Relaxed structures: Hf3S2Te4

In Hf3S2Te4, one Te atom in 16 (site 1 of 4) was replaced by As or I. All runs used one cell of 36 atoms, in which the atoms and the lattice relaxed.

Hf3S2Te4 (P3m1), relaxed in r2SCAN+D3(BJ) (our DFT code):
{"group": "P3m1", "cell": {"a": 3.853, "c": 19.534}, "sites": [["Hf", "1b", "1/3", "2/3", 0.0073], ["Hf", "1b", "1/3", "2/3", 0.3309], ["Hf", "1b", "1/3", "2/3", 0.6876], ["S", "1c", "2/3", "1/3", 0.2664], ["S", "1c", "2/3", "1/3", 0.9428], ["Te", "1a", 0, 0, 0.1017], ["Te", "1a", 0, 0, 0.4254], ["Te", "1a", 0, 0, 0.7795], ["Te", "1c", "2/3", "1/3", 0.5958]]}

Hf3S2Te4 (P3m1), relaxed in rVV10 (our DFT code):
{"group": "P3m1", "cell": {"a": 3.888, "c": 19.529}, "sites": [["Hf", "1a", 0, 0, 0.3122], ["Hf", "1a", 0, 0, 0.67], ["Hf", "1a", 0, 0, 0.9929], ["S", "1c", "2/3", "1/3", 0.0581], ["S", "1c", "2/3", "1/3", 0.7353], ["Te", "1b", "1/3", "2/3", 0.2183], ["Te", "1b", "1/3", "2/3", 0.5735], ["Te", "1b", "1/3", "2/3", 0.8963], ["Te", "1c", "2/3", "1/3", 0.406]]}

Hf3S2Te4 (P3m1), relaxed in BEEF-vdW (VASP):
{"group": "P3m1", "cell": {"a": 3.871, "c": 20.729}, "sites": [["Hf", "1c", "2/3", "1/3", 0.007], ["Hf", "1c", "2/3", "1/3", 0.3344], ["Hf", "1c", "2/3", "1/3", 0.6845], ["S", "1b", "1/3", "2/3", 0.2735], ["S", "1b", "1/3", "2/3", 0.9462], ["Te", "1a", 0, 0, 0.0977], ["Te", "1a", 0, 0, 0.425], ["Te", "1a", 0, 0, 0.7726], ["Te", "1b", "1/3", "2/3", 0.5965]]}

Hf3S2Te4 (P3m1), relaxed in HSE06+D3(BJ) (our DFT code):
{"group": "P3m1", "cell": {"a": 3.793, "c": 18.689}, "sites": [["Hf", "1c", "2/3", "1/3", 0.0074], ["Hf", "1c", "2/3", "1/3", 0.3321], ["Hf", "1c", "2/3", "1/3", 0.6862], ["S", "1b", "1/3", "2/3", 0.2633], ["S", "1b", "1/3", "2/3", 0.9385], ["Te", "1a", 0, 0, 0.1063], ["Te", "1a", 0, 0, 0.4311], ["Te", "1a", 0, 0, 0.7828], ["Te", "1b", "1/3", "2/3", 0.5897]]}

As substituting for Te (site 1 of 4) in Hf3S2Te4 (P3m1), 1 in 16, relaxed in r2SCAN+D3(BJ) (our DFT code):
{"group": "P3m1", "cell": {"a": 7.671, "c": 19.552}, "sites": [["As", "1a", 0, 0, 0.2315], ["Hf", "1b", "1/3", "2/3", 0.311], ["Hf", "1b", "1/3", "2/3", 0.6695], ["Hf", "1b", "1/3", "2/3", 0.9939], ["Hf", "3d", 0.3218, 0.1609, 0.308], ["Hf", "3d", 0.333, 0.1665, 0.9938], ["Hf", "3d", 0.3335, 0.1667, 0.6695], ["S", "1c", "2/3", "1/3", 0.0582], ["S", "1c", "2/3", "1/3", 0.7344], ["S", "3d", 0.1664, 0.3328, 0.0585], ["S", "3d", 0.1666, 0.3331, 0.7344], ["Te", "1a", 0, 0, 0.5746], ["Te", "1a", 0, 0, 0.8987], ["Te", "1c", "2/3", "1/3", 0.4001], ["Te", "3d", 0.0001, 0.5001, 0.8989], ["Te", "3d", 0.0009, 0.5005, 0.218], ["Te", "3d", 0.1678, 0.3356, 0.4038], ["Te", "3d", 0.5, 0, 0.5747]]}

As substituting for Te (site 1 of 4) in Hf3S2Te4 (P3m1), 1 in 16, relaxed in rVV10 (our DFT code):
{"group": "P3m1", "cell": {"a": 7.747, "c": 19.536}, "sites": [["As", "1a", 0, 0, 0.229], ["Hf", "1b", "1/3", "2/3", 0.3112], ["Hf", "1b", "1/3", "2/3", 0.6703], ["Hf", "1b", "1/3", "2/3", 0.9942], ["Hf", "3d", 0.3215, 0.1608, 0.3077], ["Hf", "3d", 0.3329, 0.1664, 0.9941], ["Hf", "3d", 0.3335, 0.1668, 0.6703], ["S", "1c", "2/3", "1/3", 0.0592], ["S", "1c", "2/3", "1/3", 0.7359], ["S", "3d", 0.1664, 0.3328, 0.0595], ["S", "3d", 0.1665, 0.3331, 0.736], ["Te", "1a", 0, 0, 0.5733], ["Te", "1a", 0, 0, 0.8969], ["Te", "1c", "2/3", "1/3", 0.4016], ["Te", "3d", 0.0001, 0.5, 0.897], ["Te", "3d", 0.0009, 0.5005, 0.2162], ["Te", "3d", 0.1677, 0.3354, 0.4056], ["Te", "3d", 0.5, 0, 0.5733]]}

As substituting for Te (site 1 of 4) in Hf3S2Te4 (P3m1), 1 in 16, relaxed in BEEF-vdW (VASP):
{"group": "P3m1", "cell": {"a": 7.712, "c": 20.746}, "sites": [["As", "1a", 0, 0, 0.2367], ["Hf", "1b", "1/3", "2/3", 0.3131], ["Hf", "1b", "1/3", "2/3", 0.6666], ["Hf", "1b", "1/3", "2/3", 0.9945], ["Hf", "3d", 0.3216, 0.1608, 0.3103], ["Hf", "3d", 0.3331, 0.1666, 0.9944], ["Hf", "3d", 0.3335, 0.1667, 0.6665], ["S", "1c", "2/3", "1/3", 0.0553], ["S", "1c", "2/3", "1/3", 0.7278], ["S", "3d", 0.1666, 0.3331, 0.0555], ["S", "3d", 0.1666, 0.3331, 0.7278], ["Te", "1a", 0, 0, 0.5756], ["Te", "1a", 0, 0, 0.9034], ["Te", "1c", "2/3", "1/3", 0.3983], ["Te", "3d", 0, 0.5, 0.9034], ["Te", "3d", 0, 0.5, 0.5756], ["Te", "3d", 0.0008, 0.5004, 0.2242], ["Te", "3d", 0.1678, 0.3356, 0.402]]}

As substituting for Te (site 1 of 4) in Hf3S2Te4 (P3m1), 1 in 16, relaxed in HSE06+D3(BJ) (our DFT code):
{"group": "P3m1", "cell": {"a": 7.55, "c": 18.691}, "sites": [["As", "1a", 0, 0, 0.2272], ["Hf", "1b", "1/3", "2/3", 0.3128], ["Hf", "1b", "1/3", "2/3", 0.6681], ["Hf", "1b", "1/3", "2/3", 0.994], ["Hf", "3d", 0.3221, 0.161, 0.3094], ["Hf", "3d", 0.3328, 0.1664, 0.9936], ["Hf", "3d", 0.3335, 0.1668, 0.6682], ["S", "1c", "2/3", "1/3", 0.0624], ["S", "1c", "2/3", "1/3", 0.7375], ["S", "3d", 0.1662, 0.3323, 0.063], ["S", "3d", 0.1665, 0.3331, 0.7375], ["Te", "1a", 0, 0, 0.5688], ["Te", "1a", 0, 0, 0.8941], ["Te", "1c", "2/3", "1/3", 0.4061], ["Te", "3d", 0.0003, 0.5002, 0.8944], ["Te", "3d", 0.0009, 0.5005, 0.2149], ["Te", "3d", 0.1676, 0.3352, 0.4101], ["Te", "3d", 0.5001, 0.0002, 0.5689]]}

I substituting for Te (site 1 of 4) in Hf3S2Te4 (P3m1), 1 in 16, relaxed in r2SCAN+D3(BJ) (our DFT code):
{"group": "P3m1", "cell": {"a": 7.688, "c": 19.572}, "sites": [["Hf", "1b", "1/3", "2/3", 0.3128], ["Hf", "1b", "1/3", "2/3", 0.669], ["Hf", "1b", "1/3", "2/3", 0.9922], ["Hf", "3d", 0.3333, 0.1666, 0.6689], ["Hf", "3d", 0.3335, 0.1668, 0.992], ["Hf", "3d", 0.3421, 0.171, 0.3142], ["I", "1a", 0, 0, 0.2191], ["S", "1c", "2/3", "1/3", 0.0569], ["S", "1c", "2/3", "1/3", 0.7335], ["S", "3d", 0.1666, 0.3332, 0.0571], ["S", "3d", 0.1667, 0.3333, 0.7335], ["Te", "1a", 0, 0, 0.5744], ["Te", "1a", 0, 0, 0.8977], ["Te", "1c", "2/3", "1/3", 0.4074], ["Te", "3d", 0.0002, 0.5001, 0.8977], ["Te", "3d", 0.0002, 0.5001, 0.5744], ["Te", "3d", 0.1657, 0.3314, 0.4041], ["Te", "3d", 0.5006, 0.0011, 0.2206]]}

I substituting for Te (site 1 of 4) in Hf3S2Te4 (P3m1), 1 in 16, relaxed in rVV10 (our DFT code):
{"group": "P3m1", "cell": {"a": 7.769, "c": 19.543}, "sites": [["Hf", "1b", "1/3", "2/3", 0.3124], ["Hf", "1b", "1/3", "2/3", 0.67], ["Hf", "1b", "1/3", "2/3", 0.9924], ["Hf", "3d", 0.3333, 0.1666, 0.6698], ["Hf", "3d", 0.3335, 0.1668, 0.9924], ["Hf", "3d", 0.3428, 0.1714, 0.3139], ["I", "1a", 0, 0, 0.2171], ["S", "1c", "2/3", "1/3", 0.0579], ["S", "1c", "2/3", "1/3", 0.7351], ["S", "3d", 0.1666, 0.3333, 0.0581], ["S", "3d", 0.1667, 0.3333, 0.7352], ["Te", "1a", 0, 0, 0.5732], ["Te", "1a", 0, 0, 0.896], ["Te", "1c", "2/3", "1/3", 0.4091], ["Te", "3d", 0.0001, 0.5001, 0.896], ["Te", "3d", 0.0003, 0.5002, 0.5733], ["Te", "3d", 0.1657, 0.3315, 0.4055], ["Te", "3d", 0.5005, 0.0011, 0.2183]]}

I substituting for Te (site 1 of 4) in Hf3S2Te4 (P3m1), 1 in 16, relaxed in BEEF-vdW (VASP):
{"group": "P3m1", "cell": {"a": 7.734, "c": 20.746}, "sites": [["Hf", "1b", "1/3", "2/3", 0.3157], ["Hf", "1b", "1/3", "2/3", 0.6657], ["Hf", "1b", "1/3", "2/3", 0.9924], ["Hf", "3d", 0.3333, 0.1666, 0.6656], ["Hf", "3d", 0.3335, 0.1667, 0.9923], ["Hf", "3d", 0.3432, 0.1716, 0.317], ["I", "1a", 0, 0, 0.2264], ["S", "1c", "2/3", "1/3", 0.0535], ["S", "1c", "2/3", "1/3", 0.7266], ["S", "3d", 0.1666, 0.3331, 0.0537], ["S", "3d", 0.1667, 0.3333, 0.7267], ["Te", "1a", 0, 0, 0.575], ["Te", "1a", 0, 0, 0.9018], ["Te", "1c", "2/3", "1/3", 0.4065], ["Te", "3d", 0.0002, 0.5001, 0.5751], ["Te", "3d", 0.0002, 0.5001, 0.9019], ["Te", "3d", 0.1657, 0.3314, 0.4029], ["Te", "3d", 0.5006, 0.0011, 0.2273]]}

I substituting for Te (site 1 of 4) in Hf3S2Te4 (P3m1), 1 in 16, relaxed in HSE06+D3(BJ) (our DFT code):
{"group": "P3m1", "cell": {"a": 7.562, "c": 18.738}, "sites": [["Hf", "1b", "1/3", "2/3", 0.3142], ["Hf", "1b", "1/3", "2/3", 0.6679], ["Hf", "1b", "1/3", "2/3", 0.9918], ["Hf", "3d", 0.3333, 0.1666, 0.6676], ["Hf", "3d", 0.3335, 0.1668, 0.9918], ["Hf", "3d", 0.3411, 0.1706, 0.3156], ["I", "1a", 0, 0, 0.2165], ["S", "1c", "2/3", "1/3", 0.0611], ["S", "1c", "2/3", "1/3", 0.7367], ["S", "3d", 0.1666, 0.3332, 0.7368], ["S", "3d", 0.1667, 0.3334, 0.0613], ["Te", "1a", 0, 0, 0.5688], ["Te", "1a", 0, 0, 0.8931], ["Te", "1c", "2/3", "1/3", 0.4133], ["Te", "3d", 0.0001, 0.5, 0.8931], ["Te", "3d", 0.0005, 0.5002, 0.5688], ["Te", "3d", 0.1658, 0.3316, 0.4103], ["Te", "3d", 0.5005, 0.001, 0.2173]]}
